Relaxed point defects in YScS3 (Pnma)

Each is one defect in a periodic cell, named by the atoms that it adds and removes. Nearby atoms may have rearranged, and its site needn't be the most stable one. Unless it was free, the lattice is the bulk crystal's, which may come from another functional.

One interstitial Sc atom (S36Sc13Y12, charge +2, atomic moments summing to 0.7 μB), relaxed in r2SCAN+rVV10:
61
Lattice="6.9995 0 -6.3522 0 -9.4717 0 -6.9995 0 -12.7045" pbc="T T T"
S -2.25 -4.186 -16.926
S -0.296 -7.126 -16.715
Sc -0.027 -0.073 -15.997
Sc -0.025 -4.74 -15.836
Y -2.833 -7.072 -15.722
S 0.348 -2.396 -14.946
S -4.825 -5.489 -14.669
S 2.186 -5.367 -14.703
S -1.313 -8.965 -13.937
S -3.085 -2.517 -13.764
S -1.31 -5.606 -13.66
Y 0.951 -7.337 -13.288
Y -6.353 -7.181 -12.961
Sc -3.658 -0.3 -12.943
Sc -3.592 -4.701 -12.635
Sc 3.444 -4.682 -12.59
Y -0.673 -2.311 -12.443
Sc -1.815 -7.536 -12.017
S 3.227 -7.125 -11.92
S -5.761 -0.688 -11.696
S 1.273 -0.549 -11.645
S -4.047 -7.037 -11.478
S -5.719 -4.024 -11.5
S 1.298 -3.946 -11.508
S -2.185 -0.485 -10.812
S -2.201 -3.941 -10.642
S -0.248 -7.014 -10.28
Y -4.198 -2.243 -9.756
Y 2.792 -2.314 -9.727
Sc 0.018 -9.457 -9.505
Sc -0.013 -4.581 -9.451
Y 4.202 -7.057 -9.306
Y -2.775 -7.021 -8.859
S -4.676 -8.979 -8.561
S 0.333 -2.288 -8.555
S 2.236 -8.811 -8.482
S 2.182 -5.403 -8.407
S 5.67 -8.806 -7.521
S -1.261 -8.812 -7.43
S 5.727 -5.401 -7.403
S -1.254 -5.284 -7.351
S -3.122 -2.399 -7.282
S 3.8 -2.417 -7.232
Y 0.711 -7.09 -6.592
Sc -3.453 -0.099 -6.353
Sc 3.489 -0.034 -6.401
Sc 3.485 -4.788 -6.348
Y 6.258 -2.474 -6.14
Y -0.696 -2.459 -6.035
S 3.165 -7.153 -5.48
S 1.273 -0.684 -5.283
S 1.298 -4.137 -5.206
S 4.797 -0.739 -4.358
S -2.204 -0.712 -4.299
S -2.25 -4.109 -4.189
S -0.342 -7.106 -4.087
Y 2.76 -2.387 -3.55
Sc -0.02 -0.016 -3.215
Sc 0.01 -4.76 -3.126
S 0.359 -2.379 -2.271
S 2.206 -8.792 -2.158

S in place of one Y atom (S37Sc12Y11, charge +1), relaxed in r2SCAN+rVV10:
60
Lattice="6.9995 0 -6.3522 0 -9.4717 0 -6.9995 0 -12.7045" pbc="T T T"
S -2.204 -4.091 -16.965
S -0.334 -7.099 -16.865
S -2.204 -0.658 -16.94
Sc 0.05 -9.416 -15.886
Sc 0.058 -4.786 -15.875
Y -2.782 -7.078 -15.651
S 0.322 -2.361 -15.002
S -1.292 -8.67 -13.852
S -1.294 -5.464 -13.824
S -3.133 -2.371 -13.676
Y -6.286 -7.097 -12.994
Sc -3.471 -9.468 -12.762
Sc 3.428 -4.68 -12.806
Sc 3.402 -0.061 -12.809
Sc -3.495 -4.726 -12.747
Y -0.686 -2.416 -12.495
S 0.807 -7.067 -12.233
S -3.809 -7.107 -11.86
S 2.885 -7.114 -11.78
S -5.703 -4.064 -11.629
S -5.694 -0.668 -11.636
S 1.326 -3.99 -11.527
S 1.313 -0.784 -11.548
S -2.154 -4.076 -10.688
S -2.136 -0.682 -10.718
S -0.113 -7.112 -10.414
Y -4.199 -2.359 -9.795
Y 2.863 -2.344 -9.728
Sc -0.009 -4.61 -9.456
Sc -0.011 -0.146 -9.473
Y -2.847 -7.104 -9.366
Y 4.187 -7.125 -9.158
S -4.659 -8.94 -8.599
S -4.662 -5.269 -8.581
S 0.398 -2.374 -8.462
S 2.197 -8.841 -8.403
S 2.196 -5.408 -8.402
S -1.337 -8.754 -7.52
S -1.331 -5.484 -7.512
S 5.686 -5.414 -7.467
S 5.695 -8.814 -7.445
S -3.104 -2.37 -7.299
S 3.841 -2.376 -7.203
Y 0.69 -7.122 -6.597
Sc 3.496 -4.742 -6.319
Sc 3.502 -0.002 -6.311
Y 6.307 -2.37 -6.07
Y -0.731 -2.353 -5.975
S 3.141 -7.109 -5.445
S 1.264 -4.084 -5.246
S 1.27 -0.639 -5.24
S -2.246 -4.103 -4.334
S -2.25 -0.595 -4.326
S -0.463 -7.102 -4.139
Y 2.763 -2.379 -3.455
Sc -0.018 -9.457 -3.172
Sc -0.031 -4.748 -3.185
S 0.28 -2.365 -2.295
S 2.193 -8.795 -2.103
S 2.185 -5.39 -2.093

S in place of one Y atom (S37Sc12Y11, charge +3), relaxed in r2SCAN+rVV10:
60
Lattice="6.9995 0 -6.3522 0 -9.4717 0 -6.9995 0 -12.7045" pbc="T T T"
S -0.406 -7.092 -16.949
S -2.209 -4.087 -16.908
S -2.211 -0.627 -16.902
Sc -0.034 -9.36 -15.904
Y -2.974 -7.096 -15.893
Sc -0.036 -4.836 -15.9
S 0.42 -2.344 -14.925
S 2.162 -8.168 -14.788
S 2.175 -6.047 -14.812
S -1.355 -8.148 -13.867
S -1.361 -6.037 -13.868
S -2.999 -2.369 -13.595
Y -6.332 -7.1 -13.071
Sc -3.519 -9.412 -12.777
Sc -3.524 -4.785 -12.775
Sc 3.443 -4.75 -12.745
Sc 3.44 0 -12.724
Y -0.574 -2.374 -12.308
S 1.055 -7.13 -12.099
S -3.908 -7.102 -11.831
S 3.096 -7.106 -11.629
S -5.654 -4.1 -11.52
S 1.356 -4.022 -11.523
S 1.37 -0.756 -11.506
S -5.663 -0.612 -11.535
S -2.161 -4.179 -10.703
S -2.156 -0.538 -10.704
S 0.06 -7.109 -10.333
Y -4.125 -2.355 -9.988
Y 2.853 -2.397 -9.769
Y -2.558 -7.134 -9.536
Sc 0.059 -4.647 -9.445
Sc 0.076 -0.109 -9.438
Y 4.218 -7.099 -8.995
S 0.382 -2.379 -8.542
S 2.224 -8.848 -8.39
S 2.228 -5.345 -8.39
S -1.337 -8.805 -7.509
S -1.34 -5.474 -7.532
S 5.723 -8.873 -7.428
S 5.722 -5.324 -7.434
S -3.232 -2.376 -7.421
S 3.893 -2.361 -7.24
Y 0.657 -7.124 -6.578
Sc 3.475 -4.661 -6.327
Sc 3.482 -0.06 -6.33
Y 6.327 -2.364 -6.067
Y -0.752 -2.345 -6.096
S 3.195 -7.097 -5.676
S 1.27 -4.035 -5.237
S 1.27 -0.653 -5.243
S -2.222 -4.075 -4.406
S -2.233 -0.673 -4.375
S -0.455 -7.102 -4.085
Y 2.753 -2.355 -3.376
Sc -0.051 -4.709 -3.213
Sc -0.056 -0.018 -3.207
S 0.31 -2.365 -2.237
S 2.177 -8.843 -2.121
S 2.174 -5.36 -2.116

S in place of one Y atom (S37Sc12Y11, charge -1), relaxed in r2SCAN+rVV10:
60
Lattice="6.9995 0 -6.3522 0 -9.4717 0 -6.9995 0 -12.7045" pbc="T T T"
S -2.211 -4.067 -16.973
S -2.196 -0.688 -17.002
S -0.349 -7.107 -16.824
Sc 0.034 -9.425 -15.83
Sc 0.032 -4.792 -15.818
Y -2.753 -7.106 -15.563
S 0.355 -2.373 -15.001
S -1.353 -8.857 -13.862
S -1.336 -5.39 -13.84
S -3.202 -2.381 -13.648
Y -6.291 -7.121 -12.95
Sc -3.472 -4.738 -12.761
Sc 3.36 -4.708 -12.763
Sc 3.384 -0.055 -12.814
Sc -3.477 -0.016 -12.77
Y -0.698 -2.364 -12.525
S 0.922 -7.059 -12.275
S -3.809 -7.115 -11.851
S 2.973 -7.124 -11.778
S -5.723 -4.095 -11.616
S -5.742 -0.649 -11.645
S 1.339 -3.934 -11.476
S 1.334 -0.752 -11.517
S -2.155 -4.06 -10.691
S -2.145 -0.689 -10.707
S -0.068 -7.088 -10.47
Y -4.201 -2.361 -9.823
Y 2.834 -2.334 -9.766
Sc -0.003 -4.61 -9.472
Sc -0.002 -0.096 -9.51
Y -2.8 -7.085 -9.375
Y 4.181 -7.082 -9.177
S -4.631 -8.941 -8.631
S -4.643 -5.281 -8.593
S 0.384 -2.35 -8.48
S 2.214 -8.817 -8.405
S 2.197 -5.397 -8.367
S 5.675 -8.784 -7.482
S -1.332 -8.731 -7.534
S -1.316 -5.436 -7.489
S 5.689 -5.411 -7.451
S -3.129 -2.381 -7.297
S 3.842 -2.374 -7.243
Y 0.702 -7.111 -6.613
Sc 3.499 -4.737 -6.294
Sc 3.504 -0.011 -6.32
Y 6.303 -2.394 -6.06
Y -0.749 -2.396 -6.005
S 3.144 -7.112 -5.405
S 1.259 -0.655 -5.257
S 1.273 -4.075 -5.223
S -2.221 -0.637 -4.36
S -2.247 -4.115 -4.313
S -0.461 -7.098 -4.155
Y 2.781 -2.353 -3.443
Sc -0.029 -9.458 -3.194
Sc -0.023 -4.747 -3.168
S 0.277 -2.365 -2.296
S 2.171 -8.803 -2.106
S 2.161 -5.433 -2.08

S in place of one Y atom (S37Sc12Y11, charge -3), loosely relaxed in r2SCAN+rVV10:
60
Lattice="6.9995 0 -6.3522 0 -9.4717 0 -6.9995 0 -12.7045" pbc="T T T"
S -2.259 -4.066 -16.989
S -2.262 -0.673 -16.978
S -0.363 -7.111 -16.84
Sc 0.049 -9.431 -15.839
Sc 0.044 -4.792 -15.84
Y -2.766 -7.117 -15.588
S 0.246 -2.376 -15.06
S -1.339 -8.817 -13.868
S -1.339 -5.425 -13.874
S -3.21 -2.371 -13.653
Y -6.274 -7.088 -12.955
Sc -3.47 -9.461 -12.763
S 2.153 -7.098 -12.76
Sc -3.465 -4.749 -12.773
Sc 3.353 -9.36 -12.737
Sc 3.347 -4.842 -12.745
Y -0.698 -2.353 -12.527
S -3.839 -7.108 -11.795
S -5.778 -4.105 -11.693
S -5.769 -0.655 -11.684
S 3.823 -7.1 -11.525
S 1.281 -4.011 -11.545
S 1.289 -0.716 -11.54
S -2.161 -3.997 -10.76
S -2.164 -0.724 -10.745
S -0.386 -7.104 -10.275
Y -4.218 -2.37 -9.781
Y 2.732 -2.366 -9.829
Sc -0.064 -9.46 -9.569
Sc -0.069 -4.746 -9.575
Y -2.868 -7.111 -9.215
Y 4.191 -7.112 -8.879
S -4.595 -9.185 -8.754
S -4.588 -5.023 -8.76
S 0.308 -2.371 -8.572
S 2.159 -8.825 -8.375
S 2.163 -5.382 -8.38
S -1.339 -8.874 -7.436
S 5.695 -8.845 -7.376
S 5.687 -5.359 -7.391
S -1.348 -5.342 -7.449
S 3.801 -2.365 -7.282
S -3.263 -2.362 -7.205
Y 0.61 -7.095 -6.692
Sc 3.421 -4.688 -6.297
Sc 3.424 -0.046 -6.288
Y -0.849 -2.362 -6.109
Y 6.253 -2.374 -6.049
S 3.103 -7.104 -5.471
S 1.217 -4.046 -5.227
S 1.225 -0.691 -5.216
S -2.247 -4.033 -4.291
S -2.251 -0.691 -4.276
S -0.443 -7.105 -4.052
Y 2.747 -2.371 -3.413
Sc -0.09 -4.716 -3.182
Sc -0.086 -0.019 -3.171
S 0.285 -2.371 -2.237
S 2.154 -8.79 -2.099
S 2.158 -5.42 -2.107

S in place of one Y atom (S37Sc12Y11, charge -5), loosely relaxed in r2SCAN+rVV10:
60
Lattice="6.9995 0 -6.3522 0 -9.4717 0 -6.9995 0 -12.7045" pbc="T T T"
S -2.237 -4.089 -16.977
S -2.238 -0.687 -16.979
S -0.34 -7.118 -16.875
Sc 0.136 -9.411 -15.821
Sc 0.167 -4.843 -15.796
Y -2.738 -7.099 -15.597
S 0.239 -2.388 -15.105
S -1.332 -8.815 -13.894
S -1.325 -5.428 -13.886
S -3.183 -2.372 -13.659
S 2.002 -7.098 -13.607
Y -6.256 -7.081 -13.002
Sc -3.448 -9.461 -12.773
Sc -3.435 -4.744 -12.773
Sc 3.237 -9.15 -12.704
Sc 3.235 -5.058 -12.701
Y -0.641 -2.346 -12.546
S -3.835 -7.109 -11.801
S -5.764 -4.125 -11.71
S -5.759 -0.667 -11.711
S 1.252 -4.037 -11.503
S 1.251 -0.678 -11.502
S 3.483 -7.106 -11.267
S -2.098 -3.972 -10.809
S -2.11 -0.73 -10.795
S -0.447 -7.089 -10.199
Y 2.729 -2.361 -9.863
Y -4.157 -2.365 -9.834
Sc -0.087 -9.426 -9.501
Sc -0.089 -4.756 -9.504
Y -3.035 -7.114 -9.157
Y 4.214 -7.105 -8.909
S -4.496 -9.385 -8.834
S -4.458 -4.817 -8.834
S 0.311 -2.357 -8.543
S 2.14 -8.814 -8.312
S 2.142 -5.384 -8.316
S -1.365 -8.864 -7.364
S 5.72 -8.852 -7.368
S -1.359 -5.309 -7.361
S 5.713 -5.341 -7.373
S 3.813 -2.37 -7.283
S -3.336 -2.354 -7.121
Y 0.589 -7.086 -6.644
Sc 3.43 -4.704 -6.285
Sc 3.434 -0.043 -6.283
Y -0.948 -2.376 -6.109
Y 6.258 -2.396 -6.034
S 3.113 -7.109 -5.434
S 1.229 -4.032 -5.214
S 1.242 -0.727 -5.201
S -2.263 -4.075 -4.247
S -2.256 -0.667 -4.246
S -0.291 -7.103 -3.981
Y 2.763 -2.389 -3.422
Sc -0.087 -4.713 -3.187
Sc -0.082 -0.024 -3.18
S 0.317 -2.371 -2.212
S 2.191 -8.787 -2.1
S 2.2 -5.396 -2.107

S in place of one Y atom (S37Sc12Y11, charge +4, atomic moments summing to 0.7 μB), relaxed in r2SCAN+rVV10:
60
Lattice="6.9995 0 -6.3522 0 -9.4717 0 -6.9995 0 -12.7045" pbc="T T T"
S -0.403 -7.094 -16.933
S -2.221 -4.089 -16.907
S -2.223 -0.632 -16.905
Sc -0.052 -9.37 -15.907
Y -2.97 -7.098 -15.905
Sc -0.052 -4.831 -15.903
S 0.416 -2.346 -14.929
S 2.15 -6.052 -14.765
S 2.135 -8.16 -14.74
S -1.346 -8.146 -13.846
S -1.352 -6.047 -13.845
S -3.042 -2.37 -13.592
Y -6.337 -7.1 -13.055
Sc -3.534 -9.403 -12.784
Sc -3.535 -4.796 -12.781
Y -0.641 -2.369 -12.344
S 1.128 -7.124 -11.983
S -3.917 -7.104 -11.818
S 3.156 -7.106 -11.575
S 1.339 -4.023 -11.586
S 1.342 -0.731 -11.578
S -5.659 -4.113 -11.521
S -5.67 -0.605 -11.537
S -2.15 -4.185 -10.714
S -2.149 -0.533 -10.713
S 0.083 -7.109 -10.261
Y -4.142 -2.358 -10.017
Y 2.878 -2.383 -9.749
Y -2.596 -7.134 -9.526
Sc 0.06 -4.621 -9.446
Sc 0.071 -0.135 -9.438
Y 4.232 -7.102 -8.906
S 0.403 -2.378 -8.537
S 2.23 -8.875 -8.416
S 2.231 -5.329 -8.412
S -1.332 -8.792 -7.528
S -1.333 -5.479 -7.549
S -3.198 -2.374 -7.453
S 5.736 -8.893 -7.416
S 5.732 -5.307 -7.423
S 3.897 -2.364 -7.245
Y 0.664 -7.125 -6.562
Sc -3.52 -4.71 -6.429
Sc -3.522 -0.036 -6.411
Sc 3.475 -4.654 -6.326
Sc 3.483 -0.07 -6.331
Y 6.336 -2.369 -6.081
Y -0.724 -2.347 -6.08
S 3.217 -7.099 -5.71
S 1.267 -0.636 -5.252
S 1.268 -4.053 -5.246
S -2.229 -4.07 -4.422
S -2.239 -0.67 -4.394
S -0.506 -7.101 -4.093
Y 2.739 -2.357 -3.383
Sc -0.049 -4.717 -3.213
Sc -0.052 -0.011 -3.206
S 0.29 -2.366 -2.262
S 2.174 -8.834 -2.127
S 2.172 -5.37 -2.121

S in place of one Y atom (S37Sc12Y11, charge +2, atomic moments summing to 0.7 μB), loosely relaxed in r2SCAN+rVV10:
60
Lattice="6.9995 0 -6.3522 0 -9.4717 0 -6.9995 0 -12.7045" pbc="T T T"
S -0.361 -7.101 -16.917
S -2.219 -4.122 -16.932
S -2.22 -0.62 -16.924
Sc 0.058 -9.378 -15.897
Y -2.929 -7.101 -15.896
Sc 0.056 -4.835 -15.895
S 0.276 -2.36 -14.935
S -1.339 -8.153 -13.847
S -1.343 -6.048 -13.848
S -3.044 -2.372 -13.648
Y -6.309 -7.102 -13.033
Sc 3.445 -0.076 -12.797
Sc -3.537 -9.44 -12.744
Sc -3.536 -4.764 -12.747
Y -0.653 -2.367 -12.356
S 1.06 -7.112 -12.072
S -3.884 -7.104 -11.799
S 3.083 -7.098 -11.677
S -5.692 -4.069 -11.603
S -5.696 -0.663 -11.606
S 1.341 -3.992 -11.533
S 1.334 -0.735 -11.541
S -2.13 -4.112 -10.741
S -2.137 -0.621 -10.737
S -0.034 -7.107 -10.358
Y -4.209 -2.379 -9.771
Y 2.866 -2.358 -9.744
Sc 0.015 -4.615 -9.451
Sc 0.01 -0.126 -9.448
Y -2.851 -7.11 -9.342
Y 4.22 -7.114 -9.015
S -4.68 -8.925 -8.555
S -4.671 -5.262 -8.567
S 0.394 -2.37 -8.489
S 2.209 -8.861 -8.421
S 2.21 -5.364 -8.416
S -1.332 -8.751 -7.514
S -1.331 -5.469 -7.523
S 5.723 -8.859 -7.43
S 5.717 -5.355 -7.442
S -3.077 -2.362 -7.324
S 3.875 -2.37 -7.238
Y 0.664 -7.108 -6.603
Sc -3.55 -4.651 -6.451
Sc 3.486 -4.683 -6.337
Sc 3.49 -0.056 -6.333
Y 6.314 -2.37 -6.076
Y -0.709 -2.357 -5.989
S 3.191 -7.107 -5.676
S 1.283 -4.078 -5.238
S 1.286 -0.643 -5.234
S -2.224 -4.084 -4.348
S -2.225 -0.636 -4.335
S -0.463 -7.103 -4.112
Y 2.776 -2.371 -3.411
Sc -0.038 -4.729 -3.196
Sc -0.033 -0.007 -3.187
S 0.305 -2.369 -2.272
S 2.19 -8.815 -2.109
S 2.19 -5.385 -2.109

S in place of one Y atom (S37Sc12Y11, charge -2, atomic moments summing to 0.7 μB), loosely relaxed in r2SCAN+rVV10:
60
Lattice="6.9995 0 -6.3522 0 -9.4717 0 -6.9995 0 -12.7045" pbc="T T T"
S -2.231 -4.064 -16.986
S -2.235 -0.67 -16.975
S -0.364 -7.11 -16.838
Sc 0.038 -9.423 -15.823
Sc 0.037 -4.796 -15.83
Y -2.764 -7.118 -15.575
S 0.304 -2.373 -15.023
S -1.32 -8.826 -13.837
S -1.316 -5.42 -13.849
S -3.214 -2.368 -13.655
Y -6.278 -7.095 -12.953
Sc -3.475 -9.466 -12.77
Sc 3.305 -9.468 -12.781
Sc -3.463 -4.74 -12.785
Sc 3.252 -4.818 -12.745
S 1.689 -7.027 -12.475
Y -0.722 -2.333 -12.523
S -3.82 -7.104 -11.845
S 3.575 -7.145 -11.697
S -5.748 -4.098 -11.656
S -5.743 -0.652 -11.643
S 1.268 -3.937 -11.506
S 1.289 -0.733 -11.516
S -2.165 -4.023 -10.733
S -2.175 -0.685 -10.709
S -0.224 -7.093 -10.302
Y -4.208 -2.375 -9.789
Y 2.773 -2.356 -9.777
Sc -0.044 -4.694 -9.518
Sc -0.035 -0.02 -9.521
Y -2.746 -7.107 -9.364
Y 4.219 -7.102 -8.993
S -4.605 -9.003 -8.693
S -4.593 -5.185 -8.716
S 0.332 -2.361 -8.53
S 2.201 -8.823 -8.392
S 2.198 -5.381 -8.39
S -1.346 -8.839 -7.458
S -1.358 -5.371 -7.462
S 5.7 -8.827 -7.419
S 5.696 -5.385 -7.424
S 3.828 -2.368 -7.251
S -3.248 -2.386 -7.234
Y 0.639 -7.096 -6.693
Sc 3.456 -4.71 -6.299
Sc 3.456 -0.025 -6.294
Y -0.828 -2.383 -6.081
Y 6.282 -2.37 -6.048
S 3.107 -7.106 -5.442
S 1.236 -4.058 -5.24
S 1.242 -0.694 -5.237
S -2.273 -4.084 -4.31
S -2.249 -0.686 -4.314
S -0.478 -7.111 -4.134
Y 2.754 -2.373 -3.432
Sc -0.074 -4.73 -3.204
Sc -0.066 -0.019 -3.198
S 0.28 -2.375 -2.261
S 2.15 -8.794 -2.103
S 2.156 -5.416 -2.11

S in place of one Y atom (S37Sc12Y11, charge -4, atomic moments summing to 0.7 μB), loosely relaxed in r2SCAN+rVV10:
60
Lattice="6.9995 0 -6.3522 0 -9.4717 0 -6.9995 0 -12.7045" pbc="T T T"
S -2.246 -4.075 -16.988
S -2.247 -0.684 -16.984
S -0.341 -7.112 -16.843
Sc 0.068 -9.434 -15.844
Sc 0.072 -4.792 -15.837
Y -2.75 -7.106 -15.585
S 0.238 -2.378 -15.074
S -1.334 -8.815 -13.879
S -1.331 -5.422 -13.877
S -3.197 -2.37 -13.653
S 2.12 -7.102 -13.274
Y -6.262 -7.084 -12.969
Sc -3.455 -9.457 -12.758
Sc -3.448 -4.747 -12.763
Sc 3.312 -9.282 -12.712
Sc 3.307 -4.927 -12.714
Y -0.673 -2.352 -12.527
S -3.837 -7.106 -11.776
S -5.777 -4.107 -11.709
S -5.77 -0.661 -11.705
S 1.264 -4.031 -11.52
S 1.267 -0.689 -11.519
S 3.601 -7.105 -11.415
S -2.134 -3.983 -10.772
S -2.137 -0.733 -10.761
S -0.434 -7.097 -10.222
Y -4.195 -2.365 -9.795
Y 2.73 -2.363 -9.842
Sc -0.08 -9.442 -9.529
Sc -0.082 -4.753 -9.534
Y -2.96 -7.112 -9.132
Y 4.202 -7.11 -8.947
S -4.565 -9.296 -8.801
S -4.553 -4.913 -8.805
S 0.309 -2.365 -8.557
S 2.154 -8.818 -8.346
S 2.155 -5.387 -8.348
S -1.348 -8.871 -7.389
S 5.704 -8.839 -7.38
S 5.697 -5.362 -7.391
S -1.351 -5.327 -7.395
S 3.804 -2.368 -7.285
S -3.29 -2.362 -7.163
Y 0.604 -7.094 -6.664
Sc 3.431 -4.705 -6.299
Sc 3.434 -0.036 -6.293
Y -0.889 -2.37 -6.102
Y 6.255 -2.381 -6.061
S 3.109 -7.107 -5.44
S 1.227 -4.04 -5.221
S 1.238 -0.71 -5.21
S -2.254 -4.058 -4.267
S -2.25 -0.676 -4.259
S -0.329 -7.106 -4.016
Y 2.757 -2.381 -3.421
Sc -0.079 -4.726 -3.184
Sc -0.071 -0.011 -3.174
S 0.301 -2.371 -2.237
S 2.179 -8.788 -2.09
S 2.185 -5.405 -2.1

S in place of one Sc atom (S37Sc11Y12, charge +1), loosely relaxed in r2SCAN+rVV10:
60
Lattice="6.9995 0 -6.3522 0 -9.4717 0 -6.9995 0 -12.7045" pbc="T T T"
S -2.018 -0.809 -17.045
S -2.215 -4.233 -16.915
S -0.403 -7.282 -16.817
S -0.296 -9.311 -16.053
Sc 0.017 -4.603 -15.684
Y -2.871 -6.868 -15.599
S 0.297 -2.3 -14.931
S 2.222 -8.879 -14.848
S 2.169 -5.489 -14.717
S -1.34 -8.745 -14.09
S -1.265 -5.38 -13.687
S -3.182 -2.359 -13.614
Y 0.744 -7.21 -12.976
Y -6.263 -7.106 -13.034
Sc -3.579 -0.014 -12.763
Sc 3.487 -4.752 -12.69
Sc -3.498 -4.701 -12.6
Y -0.702 -2.427 -12.414
S -3.809 -7.118 -11.839
S 3.173 -7.13 -11.807
S -5.798 -0.642 -11.64
S 1.261 -0.63 -11.646
S -5.713 -4.153 -11.469
S 1.327 -4.026 -11.533
S -2.186 -0.601 -10.745
S -2.255 -3.999 -10.558
S -0.338 -7.083 -10.466
Y 2.794 -2.312 -9.755
Y -4.246 -2.164 -9.741
Sc -0.002 -9.451 -9.559
Sc -0.016 -4.723 -9.512
Y -2.801 -7.137 -9.272
Y 4.199 -7.081 -9.31
S 0.335 -2.347 -8.613
S 2.234 -8.827 -8.443
S 2.205 -5.416 -8.396
S -1.275 -8.818 -7.475
S 5.694 -8.735 -7.516
S -1.3 -5.418 -7.456
S 5.744 -5.346 -7.414
S -3.148 -2.392 -7.273
S 3.856 -2.373 -7.175
Y 0.696 -7.103 -6.621
Sc 3.532 -9.444 -6.403
Sc -3.504 -0.029 -6.409
Sc 3.482 -4.777 -6.342
Y 6.362 -2.549 -6.14
Y -0.695 -2.35 -6.101
S 3.157 -7.137 -5.41
S 1.284 -4.086 -5.248
S 1.366 -0.697 -5.216
S -2.239 -4.063 -4.261
S -2.198 -0.658 -4.311
S -0.33 -7.071 -4.101
Y 2.769 -2.476 -3.407
Sc -0.003 -9.439 -3.218
Sc -0.042 -4.709 -3.195
S 0.324 -2.33 -2.291
S 2.21 -8.711 -2.123
S 2.176 -5.251 -2.01

S in place of one Sc atom (S37Sc11Y12, charge -1), relaxed in r2SCAN+rVV10:
60
Lattice="6.9995 0 -6.3522 0 -9.4717 0 -6.9995 0 -12.7045" pbc="T T T"
S -2.132 -3.787 -16.99
S -0.288 -7.077 -16.801
Sc -0.023 -4.834 -15.924
Y -2.728 -7.303 -15.773
S -0.647 -1.162 -15.302
S 2.284 -8.913 -14.807
S 2.185 -5.488 -14.739
S 0.602 -2.627 -14.456
S -1.158 -9.192 -13.878
S -1.362 -5.684 -13.887
S -3.139 -2.438 -13.562
Y 0.775 -7.276 -13.127
Y -6.303 -7.213 -12.903
Sc -3.508 -4.785 -12.705
Sc 3.49 -4.771 -12.705
Sc -3.598 -0.07 -12.725
Y -0.777 -2.327 -12.145
S -3.791 -7.139 -11.821
S 3.157 -7.125 -11.801
S -5.722 -0.506 -11.651
S 1.303 -4.054 -11.572
S 1.332 -0.641 -11.575
S -5.683 -3.887 -11.498
S -0.353 -7.068 -10.56
S -2.278 -4.025 -10.584
S -2.217 -0.528 -10.608
Y 2.796 -2.417 -9.817
Y -4.284 -2.099 -9.779
Sc -0.022 -4.741 -9.553
Sc 0.047 -9.373 -9.535
Y -2.804 -7.182 -9.286
Y 4.236 -6.906 -9.299
S 0.302 -2.317 -8.693
S 2.205 -8.614 -8.516
S 2.217 -5.251 -8.4
S 5.676 -8.756 -7.571
S -1.241 -8.76 -7.465
S -1.274 -5.388 -7.474
S 5.757 -5.359 -7.429
S -3.11 -2.403 -7.293
S 3.865 -2.279 -7.33
Y 0.725 -7.032 -6.618
Sc 3.427 -9.384 -6.483
Sc -3.452 -0.028 -6.412
Sc 3.563 -4.604 -6.325
Y -0.686 -2.399 -6.122
Y 6.334 -2.152 -6.105
S 3.171 -6.976 -5.512
S 1.229 -0.577 -5.359
S 1.358 -3.962 -5.186
S 4.619 -0.34 -4.439
S -2.191 -4.137 -4.28
S -2.186 -0.747 -4.334
S -0.313 -7.061 -4.117
Y 2.834 -2.113 -3.435
Sc -0.036 -9.449 -3.262
Sc 0.098 -4.714 -3.118
S 0.363 -2.334 -2.274
S 2.234 -8.907 -2.148
S 2.219 -5.544 -2.036

S in place of one Sc atom (S37Sc11Y12, charge -3), loosely relaxed in r2SCAN+rVV10:
60
Lattice="6.9995 0 -6.3522 0 -9.4717 0 -6.9995 0 -12.7045" pbc="T T T"
S -2.214 -3.885 -16.949
S -0.261 -7.101 -16.773
S 0.695 -1.066 -16.694
Sc -0.057 -4.803 -15.895
Y -2.616 -7.44 -15.674
S 2.263 -5.429 -14.767
S 2.273 -8.797 -14.66
S 0.413 -2.684 -14.656
S -1.353 -5.644 -13.877
S -1.247 -9.073 -13.775
S -3.205 -2.408 -13.599
Y 0.654 -7.313 -13.067
Y -6.305 -7.034 -12.867
Sc -3.486 -4.787 -12.775
Sc -3.421 -9.452 -12.699
Sc 3.495 -9.437 -12.687
Sc 3.463 -4.77 -12.659
Y -0.749 -2.242 -12.408
S -5.883 -0.273 -12.24
S -3.807 -7.105 -11.764
S 3.082 -7.09 -11.719
S -5.694 -4.128 -11.623
S 1.29 -4.006 -11.53
S 1.295 -0.637 -11.521
S -2.176 -4.061 -10.704
S -0.352 -7.102 -10.457
S -2.342 -0.666 -10.506
Y 2.771 -2.378 -9.754
Y -4.252 -2.599 -9.602
Sc -0.041 -9.447 -9.497
Sc -0.039 -4.73 -9.537
Y 4.182 -6.896 -9.268
Y -2.822 -7.206 -9.239
S 0.303 -2.344 -8.568
S 2.168 -8.688 -8.457
S 2.177 -5.279 -8.344
S 5.583 -8.576 -7.593
S -1.272 -8.791 -7.404
S -1.303 -5.413 -7.447
S 5.717 -5.276 -7.416
S 3.854 -2.279 -7.268
S -3.143 -2.386 -7.153
Y 0.723 -7.08 -6.6
Sc 3.479 -9.375 -6.383
Sc 3.523 -4.624 -6.275
Y -0.716 -2.34 -6.02
Y 6.34 -2.296 -5.995
S 3.151 -6.998 -5.425
S 1.203 -0.53 -5.303
S 1.317 -3.942 -5.178
S 4.655 -0.479 -4.35
S -2.218 -0.701 -4.26
S -2.222 -4.116 -4.229
S -0.363 -7.026 -4.116
Y 2.792 -2.121 -3.419
Sc -0.048 -9.389 -3.179
Sc 0.084 -4.693 -3.101
S 0.292 -2.313 -2.279
S 2.229 -8.882 -2.149
S 2.238 -5.539 -2.098
